Relaxed structures from a DFT study of Ag at the coincidence interface of Cu(111) with N-terminated wurtzite AlN(000-1)

They can include metastable forms and reference structures, such as a clean host or a free molecule. Learned potentials proposed many of the starting structures, and made any amorphous part.

A slab (AgAl36Cu87N36, net moment 5.9 μB), relaxed in r2SCAN with the first 31 atoms held:
160
Lattice="8.849 2.1896 0 -6.3207 6.5687 0 0 0 35.87" pbc="T T F"
N 1.267 1.196 14.029
N 4.219 1.945 14.029
N 7.164 2.667 14.021
N -0.851 3.387 14.015
N 2.095 4.127 14.029
N 5.051 4.865 14.015
N -2.94 5.584 14.015
N -0.003 6.316 14.021
N 2.949 7.043 14.021
Al 0.829 2.896 14.648
Al 3.787 3.656 14.648
Al -3.355 7.284 14.648
Al -4.211 4.38 14.658
Al 6.729 4.367 14.658
Al -1.257 5.089 14.658
Al 1.676 5.836 14.672
Al -0.412 8.021 14.672
Al 2.525 8.737 14.672
Cu -0.004 0.984 17.049
Cu 6.314 3.134 16.995
Cu -1.249 3.168 16.955
Cu -2.552 5.348 16.955
Cu 0.017 5.346 16.995
Cu 2.546 5.334 17.049
Cu 5.061 5.319 16.955
Cu -5.071 5.355 16.995
Cu -1.282 7.519 17.049
Cu 1.263 7.531 16.978
Cu 2.513 0.97 17.111
Cu 3.792 3.136 17.111
Cu 1.276 3.161 17.111
N 0.842 2.909 6.502
N 4.634 6.559 6.502
N -0.423 8.018 6.501
N 3.791 3.639 6.729
N 6.741 4.369 6.729
N -1.265 5.098 6.729
N 1.684 5.828 6.728
N -3.372 7.288 6.729
N 2.527 8.748 6.728
Al 1.244 1.284 7.069
Al 4.29 1.914 7.068
Al 7.104 2.61 7.066
Al -0.767 3.373 7.067
Al 2.047 4.07 7.069
Al 5.036 4.933 7.067
Al -3.008 5.53 7.067
Al -0.02 6.393 7.066
Al 3.025 7.023 7.066
N 1.265 1.201 9.017
N 4.208 1.938 9.017
N 7.166 2.669 9.015
N -0.848 3.396 9.016
N 2.109 4.129 9.017
N 5.055 4.851 9.016
N -2.947 5.59 9.016
N 0.001 6.31 9.015
N 2.943 7.047 9.015
Al 0.842 2.908 9.585
Al 3.79 3.639 9.596
Al 6.74 4.368 9.592
Al -1.264 5.098 9.592
Al 1.685 5.829 9.594
Al 4.634 6.56 9.58
Al -3.372 7.289 9.596
Al -0.423 8.018 9.583
Al 2.527 8.748 9.594
N 0.842 2.907 11.512
N 3.789 3.64 11.519
N 6.738 4.367 11.511
N -1.262 5.097 11.512
N 1.685 5.829 11.515
N 4.634 6.562 11.505
N -3.37 7.29 11.519
N -0.423 8.017 11.508
N 2.526 8.748 11.515
Al 1.263 1.203 12.104
Al 4.216 1.938 12.104
Al 7.161 2.665 12.099
Al -0.847 3.392 12.094
Al 2.102 4.127 12.104
Al 5.054 4.86 12.094
Al -2.947 5.584 12.094
Al 0 6.315 12.099
Al 2.949 7.046 12.099
Cu -0.009 2.424 19.12
Cu 5.068 2.41 19.133
Cu 7.581 2.412 19.111
Cu -3.803 4.604 19.065
Cu -1.268 4.618 19.065
Cu 1.263 4.626 19.131
Cu 3.799 4.612 19.118
Cu 6.327 4.605 19.065
Cu -5.076 6.791 19.133
Cu -2.534 6.789 19.12
Cu 0.004 6.801 19.109
Cu 2.519 6.804 19.11
Cu 2.525 2.418 19.162
Cu -2.534 3.875 21.134
Cu -1.276 1.683 21.163
Cu 1.253 1.68 21.186
Cu 3.792 1.681 21.187
Cu 6.317 1.68 21.182
Cu -0.012 3.877 21.163
Cu 2.522 3.883 21.182
Cu 5.056 3.88 21.164
Cu -3.798 6.056 21.167
Cu -1.267 6.057 21.162
Cu 1.256 6.07 21.181
Cu 3.787 6.071 21.16
Cu 2.516 8.25 21.184
Cu 2.52 0.946 23.241
Cu -0.013 0.952 23.243
Cu -1.273 3.144 23.224
Cu 1.255 3.144 23.231
Cu 3.787 3.146 23.228
Cu 6.311 3.143 23.232
Cu -5.067 5.332 23.242
Cu -2.537 5.326 23.233
Cu -0.013 5.331 23.238
Cu 2.519 5.34 23.233
Cu 5.051 5.34 23.221
Cu -1.275 7.513 23.242
Cu 1.249 7.523 23.255
Cu -0.006 2.414 25.291
Cu 2.522 2.407 25.286
Cu 5.045 2.405 25.287
Cu 7.576 2.413 25.309
Cu -3.81 4.598 25.308
Cu -1.278 4.597 25.311
Cu 1.251 4.604 25.29
Cu 3.782 4.607 25.275
Cu 6.314 4.603 25.281
Cu -5.065 6.779 25.307
Cu -2.543 6.769 25.308
Cu -0.025 6.778 25.316
Cu 2.504 6.789 25.307
Cu 3.788 1.65 27.328
Cu -1.27 1.699 27.347
Cu 1.257 1.658 27.331
Cu 6.317 1.671 27.337
Cu 2.522 3.873 27.316
Cu 5.048 3.865 27.311
Cu -2.56 3.885 27.357
Cu 0.001 3.891 27.354
Cu -3.8 6.024 27.421
Cu -1.293 6.022 27.434
Cu 1.219 6.051 27.381
Cu 3.763 6.082 27.357
Cu 2.546 8.231 27.382
Cu 2.545 0.997 29.331
Cu 1.321 3.114 29.346
Cu 2.483 5.311 29.319
Cu 4.967 5.272 29.313
Cu 1.251 7.542 29.333
Cu -1.266 7.598 29.337
Cu 0.01 0.958 29.355
Cu 3.785 3.144 29.387
Cu 6.318 3.141 29.389
Ag -1.281 3.297 29.573

A slab (AgAl36Cu87N36, net moment 5.9 μB), relaxed in r2SCAN with the first 31 atoms held:
160
Lattice="8.849 2.1896 0 -6.3207 6.5687 0 0 0 35.87" pbc="T T F"
N 1.267 1.196 14.029
N 4.219 1.945 14.029
N 7.164 2.667 14.021
N -0.851 3.387 14.015
N 2.095 4.127 14.029
N 5.051 4.865 14.015
N -2.94 5.584 14.015
N -0.003 6.316 14.021
N 2.949 7.043 14.021
Al 0.829 2.896 14.648
Al 3.787 3.656 14.648
Al -3.355 7.284 14.648
Al -4.211 4.38 14.658
Al 6.729 4.367 14.658
Al -1.257 5.089 14.658
Al 1.676 5.836 14.672
Al -0.412 8.021 14.672
Al 2.525 8.737 14.672
Cu -0.004 0.984 17.049
Cu 6.314 3.134 16.995
Cu -1.249 3.168 16.955
Cu -2.552 5.348 16.955
Cu 0.017 5.346 16.995
Cu 2.546 5.334 17.049
Cu 5.061 5.319 16.955
Cu -5.071 5.355 16.995
Cu -1.282 7.519 17.049
Cu 1.263 7.531 16.978
Cu 2.513 0.97 17.111
Cu 3.792 3.136 17.111
Cu 1.276 3.161 17.111
N 0.842 2.909 6.502
N 4.634 6.559 6.502
N -0.423 8.018 6.501
N 3.791 3.639 6.729
N 6.74 4.369 6.729
N -1.265 5.098 6.729
N 1.684 5.828 6.728
N -3.372 7.288 6.729
N 2.527 8.748 6.728
Al 1.244 1.284 7.069
Al 4.29 1.914 7.068
Al 7.104 2.61 7.066
Al -0.767 3.373 7.067
Al 2.047 4.07 7.069
Al 5.036 4.933 7.067
Al -3.008 5.53 7.067
Al -0.02 6.393 7.066
Al 3.025 7.023 7.066
N 1.265 1.201 9.017
N 4.208 1.938 9.017
N 7.166 2.669 9.015
N -0.848 3.396 9.016
N 2.109 4.129 9.017
N 5.055 4.851 9.016
N -2.947 5.59 9.016
N 0.001 6.31 9.015
N 2.943 7.047 9.015
Al 0.842 2.908 9.585
Al 3.79 3.639 9.596
Al 6.74 4.368 9.592
Al -1.264 5.098 9.592
Al 1.684 5.829 9.594
Al 4.634 6.56 9.58
Al -3.372 7.289 9.596
Al -0.423 8.018 9.583
Al 2.527 8.748 9.594
N 0.842 2.907 11.512
N 3.789 3.64 11.519
N 6.738 4.367 11.511
N -1.263 5.097 11.512
N 1.685 5.829 11.515
N 4.634 6.562 11.505
N -3.37 7.29 11.519
N -0.423 8.017 11.508
N 2.526 8.749 11.515
Al 1.263 1.203 12.104
Al 4.216 1.938 12.104
Al 7.161 2.665 12.099
Al -0.847 3.392 12.094
Al 2.102 4.127 12.104
Al 5.054 4.86 12.094
Al -2.947 5.584 12.094
Al -0.001 6.315 12.099
Al 2.949 7.046 12.099
Cu -0.01 2.425 19.119
Cu 5.068 2.411 19.134
Cu 7.581 2.412 19.111
Cu -3.803 4.606 19.065
Cu -1.267 4.619 19.065
Cu 1.264 4.626 19.132
Cu 3.799 4.613 19.12
Cu 6.327 4.606 19.065
Cu -5.076 6.792 19.133
Cu -2.533 6.791 19.122
Cu 0.004 6.801 19.11
Cu 2.52 6.804 19.11
Cu 2.525 2.419 19.163
Cu -2.535 3.877 21.133
Cu -1.276 1.683 21.162
Cu 1.253 1.682 21.187
Cu 3.793 1.683 21.19
Cu 6.318 1.68 21.183
Cu -0.011 3.878 21.162
Cu 2.524 3.884 21.186
Cu 5.057 3.882 21.168
Cu -3.799 6.059 21.168
Cu -1.267 6.059 21.163
Cu 1.258 6.07 21.181
Cu 3.788 6.073 21.162
Cu 2.516 8.251 21.184
Cu -0.014 0.953 23.239
Cu 2.52 0.953 23.242
Cu -1.275 3.146 23.216
Cu 1.258 3.147 23.233
Cu 3.79 3.149 23.237
Cu 6.311 3.143 23.235
Cu -5.067 5.336 23.245
Cu -2.54 5.331 23.231
Cu -0.011 5.333 23.237
Cu 2.521 5.342 23.239
Cu 5.049 5.346 23.224
Cu -1.273 7.517 23.248
Cu 1.251 7.521 23.255
Cu -0.008 2.417 25.279
Cu 2.528 2.415 25.295
Cu 5.049 2.404 25.305
Cu 7.574 2.407 25.305
Cu -3.81 4.608 25.316
Cu -1.281 4.596 25.291
Cu 1.252 4.607 25.297
Cu 3.783 4.613 25.288
Cu 6.308 4.607 25.274
Cu -5.063 6.788 25.306
Cu -2.545 6.78 25.309
Cu -0.016 6.779 25.318
Cu 2.509 6.789 25.316
Cu -1.283 1.683 27.312
Cu 1.249 1.683 27.322
Cu -0.022 3.896 27.349
Cu 2.516 3.881 27.331
Cu 5.044 3.864 27.323
Cu 3.791 1.651 27.359
Cu 6.322 1.656 27.365
Cu -2.552 3.894 27.36
Cu -3.793 6.044 27.436
Cu -1.289 6.014 27.372
Cu 1.23 6.051 27.405
Cu 3.78 6.092 27.376
Cu 2.561 8.245 27.37
Cu -0.02 1.011 29.349
Cu 2.448 1.054 29.344
Cu -1.291 3.119 29.31
Cu 1.232 3.185 29.345
Cu 2.533 5.326 29.337
Cu 5.049 5.272 29.32
Cu 1.371 7.561 29.346
Cu 6.335 3.147 29.39
Cu 3.762 3.167 29.395
Ag -1.263 7.404 29.586

A slab (AgAl36Cu87N36, net moment 5.9 μB), relaxed in r2SCAN with the first 31 atoms held:
160
Lattice="8.849 2.1896 0 -6.3207 6.5687 0 0 0 35.87" pbc="T T F"
N 1.267 1.196 14.029
N 4.219 1.945 14.029
N 7.164 2.667 14.021
N -0.851 3.387 14.015
N 2.095 4.127 14.029
N 5.051 4.865 14.015
N -2.94 5.584 14.015
N -0.003 6.316 14.021
N 2.949 7.043 14.021
Al 0.829 2.896 14.648
Al 3.787 3.656 14.648
Al -3.355 7.284 14.648
Al -4.211 4.38 14.658
Al 6.729 4.367 14.658
Al -1.257 5.089 14.658
Al 1.676 5.836 14.672
Al -0.412 8.021 14.672
Al 2.525 8.737 14.672
Cu -0.004 0.984 17.049
Cu 6.314 3.134 16.995
Cu -1.249 3.168 16.955
Cu -2.552 5.348 16.955
Cu 0.017 5.346 16.995
Cu 2.546 5.334 17.049
Cu 5.061 5.319 16.955
Cu -5.071 5.355 16.995
Cu -1.282 7.519 17.049
Cu 1.263 7.531 16.978
Cu 2.513 0.97 17.111
Cu 3.792 3.136 17.111
Cu 1.276 3.161 17.111
N 0.842 2.909 6.502
N 4.634 6.559 6.502
N -0.423 8.018 6.501
N 3.791 3.639 6.729
N 6.741 4.369 6.729
N -1.265 5.098 6.729
N 1.684 5.828 6.728
N -3.372 7.289 6.729
N 2.527 8.749 6.728
Al 1.244 1.284 7.069
Al 4.29 1.914 7.068
Al 7.104 2.61 7.066
Al -0.767 3.373 7.067
Al 2.047 4.07 7.069
Al 5.036 4.933 7.067
Al -3.008 5.53 7.067
Al -0.02 6.393 7.066
Al 3.025 7.023 7.066
N 1.265 1.201 9.017
N 4.208 1.938 9.017
N 7.166 2.669 9.015
N -0.848 3.396 9.016
N 2.109 4.129 9.017
N 5.055 4.851 9.016
N -2.946 5.59 9.016
N 0.001 6.311 9.015
N 2.943 7.047 9.015
Al 0.842 2.908 9.585
Al 3.79 3.639 9.596
Al 6.74 4.368 9.592
Al -1.264 5.098 9.592
Al 1.685 5.829 9.595
Al 4.634 6.56 9.58
Al -3.372 7.289 9.596
Al -0.423 8.018 9.583
Al 2.527 8.748 9.594
N 0.841 2.907 11.512
N 3.789 3.64 11.519
N 6.737 4.367 11.511
N -1.262 5.097 11.512
N 1.685 5.829 11.515
N 4.634 6.562 11.505
N -3.37 7.29 11.519
N -0.423 8.017 11.508
N 2.526 8.749 11.515
Al 1.263 1.203 12.104
Al 4.216 1.938 12.104
Al 7.161 2.665 12.099
Al -0.847 3.392 12.094
Al 2.102 4.127 12.104
Al 5.054 4.86 12.094
Al -2.947 5.584 12.094
Al 0 6.315 12.099
Al 2.949 7.046 12.099
Cu -0.009 2.424 19.12
Cu 5.067 2.409 19.135
Cu 7.579 2.411 19.11
Cu -3.802 4.606 19.063
Cu -1.267 4.619 19.065
Cu 1.264 4.625 19.129
Cu 3.8 4.612 19.116
Cu 6.327 4.606 19.064
Cu -5.076 6.79 19.133
Cu -2.533 6.79 19.123
Cu 0.003 6.801 19.11
Cu 2.518 6.803 19.107
Cu 2.526 2.417 19.163
Cu -2.534 3.879 21.131
Cu -1.276 1.683 21.159
Cu 1.255 1.677 21.188
Cu 3.792 1.68 21.196
Cu 6.314 1.677 21.186
Cu -0.01 3.878 21.16
Cu 2.525 3.882 21.179
Cu 5.056 3.88 21.162
Cu -3.798 6.058 21.171
Cu -1.268 6.059 21.168
Cu 1.256 6.068 21.178
Cu 3.788 6.073 21.153
Cu 2.512 8.248 21.18
Cu -0.016 0.945 23.236
Cu -1.272 3.146 23.211
Cu 1.262 3.143 23.224
Cu 3.79 3.147 23.233
Cu 6.308 3.139 23.228
Cu -5.07 5.335 23.236
Cu -2.537 5.334 23.241
Cu -0.012 5.334 23.24
Cu 2.524 5.341 23.224
Cu 5.051 5.345 23.211
Cu 2.521 0.947 23.256
Cu -1.278 7.511 23.263
Cu 1.244 7.516 23.253
Cu -0.001 2.404 25.259
Cu 2.529 2.411 25.298
Cu 5.042 2.402 25.304
Cu 7.566 2.398 25.303
Cu -3.81 4.611 25.294
Cu -1.274 4.604 25.302
Cu 1.26 4.611 25.273
Cu 3.787 4.613 25.27
Cu 6.312 4.599 25.253
Cu -5.068 6.779 25.314
Cu -0.034 6.776 25.344
Cu 2.505 6.793 25.298
Cu -2.539 6.77 25.359
Cu -1.265 1.688 27.3
Cu 1.269 1.667 27.331
Cu -2.576 3.844 27.297
Cu 0.031 3.845 27.288
Cu 2.523 3.902 27.319
Cu 5.04 3.88 27.319
Cu 3.773 6.094 27.339
Cu 3.79 1.689 27.373
Cu 6.301 1.701 27.37
Cu 1.261 6.072 27.368
Cu 2.529 8.241 27.395
Cu -3.851 6.04 27.452
Ag -1.287 5.947 27.942
Cu -0.001 1.046 29.347
Cu -1.258 3.226 29.264
Cu 1.253 3.22 29.335
Cu 2.506 5.428 29.322
Cu 5.051 5.394 29.303
Cu 1.207 7.615 29.347
Cu 2.545 1.115 29.356
Cu 3.748 3.319 29.412
Cu 6.359 3.299 29.398
Cu 5.04 1.323 29.537

A slab (AgAl36Cu87N36, net moment 5.9 μB), relaxed in r2SCAN with the first 31 atoms held:
160
Lattice="8.849 2.1896 0 -6.3207 6.5687 0 0 0 35.87" pbc="T T F"
N 1.267 1.196 14.029
N 4.219 1.945 14.029
N 7.164 2.667 14.021
N -0.851 3.387 14.015
N 2.095 4.127 14.029
N 5.051 4.865 14.015
N -2.94 5.584 14.015
N -0.003 6.316 14.021
N 2.949 7.043 14.021
Al 0.829 2.896 14.648
Al 3.787 3.656 14.648
Al -3.355 7.284 14.648
Al -4.211 4.38 14.658
Al 6.729 4.367 14.658
Al -1.257 5.089 14.658
Al 1.676 5.836 14.672
Al -0.412 8.021 14.672
Al 2.525 8.737 14.672
Cu -0.004 0.984 17.049
Cu 6.314 3.134 16.995
Cu -1.249 3.168 16.955
Cu -2.552 5.348 16.955
Cu 0.017 5.346 16.995
Cu 2.546 5.334 17.049
Cu 5.061 5.319 16.955
Cu -5.071 5.355 16.995
Cu -1.282 7.519 17.049
Cu 1.263 7.531 16.978
Cu 2.513 0.97 17.111
Cu 3.792 3.136 17.111
Cu 1.276 3.161 17.111
N 0.842 2.909 6.502
N 4.634 6.559 6.502
N -0.423 8.018 6.501
N 3.791 3.639 6.729
N 6.741 4.369 6.729
N -1.265 5.098 6.728
N 1.684 5.828 6.728
N -3.372 7.289 6.729
N 2.527 8.748 6.728
Al 1.244 1.284 7.069
Al 4.29 1.914 7.068
Al 7.104 2.61 7.066
Al -0.767 3.373 7.067
Al 2.048 4.07 7.069
Al 5.036 4.933 7.067
Al -3.008 5.53 7.067
Al -0.021 6.393 7.066
Al 3.025 7.023 7.066
N 1.265 1.201 9.017
N 4.208 1.938 9.017
N 7.166 2.668 9.015
N -0.848 3.396 9.016
N 2.109 4.129 9.017
N 5.055 4.851 9.016
N -2.946 5.59 9.016
N 0 6.31 9.015
N 2.943 7.047 9.015
Al 0.842 2.908 9.585
Al 3.79 3.639 9.596
Al 6.74 4.368 9.592
Al -1.264 5.098 9.592
Al 1.684 5.829 9.594
Al 4.634 6.56 9.58
Al -3.372 7.289 9.596
Al -0.423 8.018 9.583
Al 2.527 8.748 9.595
N 0.842 2.907 11.512
N 3.789 3.64 11.519
N 6.738 4.367 11.511
N -1.262 5.097 11.512
N 1.685 5.829 11.515
N 4.634 6.562 11.505
N -3.37 7.29 11.519
N -0.423 8.017 11.508
N 2.526 8.748 11.515
Al 1.263 1.203 12.104
Al 4.216 1.938 12.104
Al 7.161 2.665 12.099
Al -0.847 3.392 12.094
Al 2.102 4.127 12.104
Al 5.054 4.86 12.094
Al -2.947 5.584 12.094
Al 0 6.315 12.099
Al 2.949 7.046 12.099
Cu -0.01 2.426 19.121
Cu 5.067 2.409 19.133
Cu 7.581 2.412 19.109
Cu -3.803 4.605 19.062
Cu -1.267 4.618 19.064
Cu 1.264 4.626 19.134
Cu 3.798 4.612 19.122
Cu 6.325 4.604 19.064
Cu -5.075 6.793 19.131
Cu -2.533 6.79 19.12
Cu 0.005 6.802 19.109
Cu 2.52 6.804 19.109
Cu 2.526 2.42 19.165
Cu -2.536 3.873 21.125
Cu -1.28 1.681 21.161
Cu 1.25 1.683 21.189
Cu 3.792 1.679 21.189
Cu 6.319 1.681 21.183
Cu -0.012 3.878 21.166
Cu 2.523 3.881 21.191
Cu 5.054 3.875 21.167
Cu -3.799 6.059 21.161
Cu -1.262 6.059 21.158
Cu 1.26 6.071 21.182
Cu 3.787 6.072 21.16
Cu 2.516 8.253 21.18
Cu -0.02 0.955 23.244
Cu 2.513 0.953 23.239
Cu -1.279 3.143 23.214
Cu 1.253 3.149 23.244
Cu 3.787 3.138 23.244
Cu 6.31 3.139 23.245
Cu -5.07 5.339 23.235
Cu -2.533 5.331 23.204
Cu -0.002 5.337 23.24
Cu 2.523 5.34 23.242
Cu 5.048 5.335 23.212
Cu -1.265 7.518 23.24
Cu 1.257 7.526 23.255
Cu -0.016 2.411 25.287
Cu 2.51 2.406 25.312
Cu 5.054 2.4 25.321
Cu 7.574 2.401 25.334
Cu -3.799 4.603 25.257
Cu -1.276 4.599 25.265
Cu 1.257 4.605 25.317
Cu 3.782 4.589 25.282
Cu 6.303 4.599 25.28
Cu -5.084 6.788 25.311
Cu -2.54 6.791 25.27
Cu 0.004 6.799 25.323
Cu 2.509 6.792 25.315
Cu -1.297 1.679 27.331
Cu 3.78 1.659 27.348
Cu -2.545 3.874 27.323
Cu -0.043 3.867 27.333
Cu -3.792 6.06 27.319
Cu -1.26 6.053 27.298
Cu 3.806 6.067 27.285
Cu 1.22 1.675 27.365
Cu 2.526 3.868 27.367
Cu 5.041 3.874 27.361
Cu 1.243 6.016 27.44
Cu 2.544 8.207 27.445
Cu 6.31 1.708 27.466
Cu 2.45 0.867 29.337
Cu -0.186 0.973 29.338
Cu 3.862 3.063 29.347
Cu -3.861 4.643 29.301
Cu 6.329 4.628 29.314
Cu -1.336 4.701 29.313
Cu 2.821 5.4 29.331
Cu -1.351 7.315 29.335
Cu 1.237 7.436 29.384
Ag 1.137 3.285 29.585

A slab (AgAl36Cu87N36, net moment 5.9 μB), relaxed in r2SCAN with the first 31 atoms held:
160
Lattice="8.849 2.1896 0 -6.3207 6.5687 0 0 0 35.87" pbc="T T F"
N 1.267 1.196 14.029
N 4.219 1.945 14.029
N 7.164 2.667 14.021
N -0.851 3.387 14.015
N 2.095 4.127 14.029
N 5.051 4.865 14.015
N -2.94 5.584 14.015
N -0.003 6.316 14.021
N 2.949 7.043 14.021
Al 0.829 2.896 14.648
Al 3.787 3.656 14.648
Al -3.355 7.284 14.648
Al -4.211 4.38 14.658
Al 6.729 4.367 14.658
Al -1.257 5.089 14.658
Al 1.676 5.836 14.672
Al -0.412 8.021 14.672
Al 2.525 8.737 14.672
Cu -0.004 0.984 17.049
Cu 6.314 3.134 16.995
Cu -1.249 3.168 16.955
Cu -2.552 5.348 16.955
Cu 0.017 5.346 16.995
Cu 2.546 5.334 17.049
Cu 5.061 5.319 16.955
Cu -5.071 5.355 16.995
Cu -1.282 7.519 17.049
Cu 1.263 7.531 16.978
Cu 2.513 0.97 17.111
Cu 3.792 3.136 17.111
Cu 1.276 3.161 17.111
N 0.842 2.909 6.502
N 4.634 6.559 6.502
N -0.423 8.018 6.501
N 3.791 3.639 6.729
N 6.741 4.369 6.729
N -1.265 5.098 6.729
N 1.684 5.828 6.728
N -3.372 7.289 6.729
N 2.527 8.748 6.728
Al 1.244 1.284 7.069
Al 4.29 1.914 7.068
Al 7.104 2.61 7.066
Al -0.767 3.373 7.067
Al 2.048 4.07 7.069
Al 5.036 4.933 7.067
Al -3.008 5.53 7.067
Al -0.02 6.393 7.066
Al 3.025 7.023 7.066
N 1.265 1.201 9.017
N 4.208 1.938 9.017
N 7.166 2.669 9.015
N -0.848 3.396 9.016
N 2.109 4.129 9.017
N 5.055 4.851 9.016
N -2.947 5.59 9.016
N 0.001 6.311 9.015
N 2.943 7.047 9.014
Al 0.842 2.908 9.585
Al 3.79 3.639 9.596
Al 6.74 4.368 9.592
Al -1.264 5.098 9.592
Al 1.685 5.829 9.594
Al 4.634 6.56 9.58
Al -3.372 7.289 9.596
Al -0.423 8.018 9.583
Al 2.527 8.748 9.594
N 0.842 2.907 11.512
N 3.789 3.64 11.519
N 6.738 4.367 11.511
N -1.262 5.097 11.511
N 1.685 5.829 11.515
N 4.634 6.562 11.505
N -3.37 7.29 11.519
N -0.423 8.017 11.508
N 2.526 8.749 11.515
Al 1.263 1.203 12.104
Al 4.216 1.938 12.104
Al 7.161 2.665 12.099
Al -0.847 3.392 12.093
Al 2.102 4.127 12.104
Al 5.054 4.86 12.094
Al -2.947 5.584 12.094
Al 0 6.315 12.099
Al 2.949 7.046 12.1
Cu -0.01 2.426 19.123
Cu 5.066 2.409 19.128
Cu 7.581 2.414 19.107
Cu -3.804 4.602 19.064
Cu -1.269 4.616 19.065
Cu 1.262 4.626 19.136
Cu 3.795 4.611 19.121
Cu 6.324 4.604 19.063
Cu -5.074 6.793 19.133
Cu -2.533 6.787 19.117
Cu 0.005 6.8 19.107
Cu 2.519 6.805 19.11
Cu 2.524 2.42 19.164
Cu -2.535 3.87 21.131
Cu -1.28 1.686 21.162
Cu 1.25 1.686 21.193
Cu 3.792 1.679 21.179
Cu 6.319 1.681 21.172
Cu -0.013 3.878 21.174
Cu 2.515 3.881 21.195
Cu 5.05 3.875 21.159
Cu -3.796 6.056 21.16
Cu -1.261 6.055 21.157
Cu 1.258 6.073 21.185
Cu 3.784 6.07 21.161
Cu 2.516 8.26 21.18
Cu 2.518 0.952 23.229
Cu -1.275 3.144 23.237
Cu 3.781 3.137 23.232
Cu 6.308 3.142 23.224
Cu -5.069 5.34 23.226
Cu -2.531 5.322 23.209
Cu 2.515 5.338 23.248
Cu 5.044 5.328 23.211
Cu -1.267 7.513 23.22
Cu 1.256 7.533 23.245
Cu -0.019 0.966 23.252
Cu 1.246 3.148 23.269
Cu -0.003 5.331 23.25
Cu 2.513 2.408 25.306
Cu 5.05 2.395 25.277
Cu 7.568 2.424 25.313
Cu -3.811 4.591 25.25
Cu -1.267 4.592 25.304
Cu 3.773 4.586 25.282
Cu 6.314 4.587 25.276
Cu -5.072 6.802 25.291
Cu -2.539 6.781 25.257
Cu -0.003 6.794 25.296
Cu 2.509 6.794 25.296
Cu -0.023 2.426 25.358
Cu 1.241 4.596 25.356
Cu 3.81 1.664 27.326
Cu -2.577 3.827 27.289
Cu 5.076 3.843 27.313
Cu -3.796 6.036 27.299
Cu 3.764 6.044 27.308
Cu -1.279 6.079 27.296
Cu 2.527 8.258 27.338
Cu -1.304 1.647 27.441
Cu 1.277 1.678 27.369
Cu 6.327 1.695 27.389
Cu 2.539 3.849 27.377
Cu 1.244 6.075 27.388
Ag -0.103 3.904 27.97
Cu -2.484 5.239 29.264
Cu 5.049 5.309 29.285
Cu -1.178 7.408 29.319
Cu 1.35 7.513 29.344
Cu 2.677 0.816 29.4
Cu 0.17 0.898 29.358
Cu 3.985 3.061 29.354
Cu -5.009 5.273 29.379
Cu 2.578 5.264 29.367
Cu 1.613 2.943 29.537
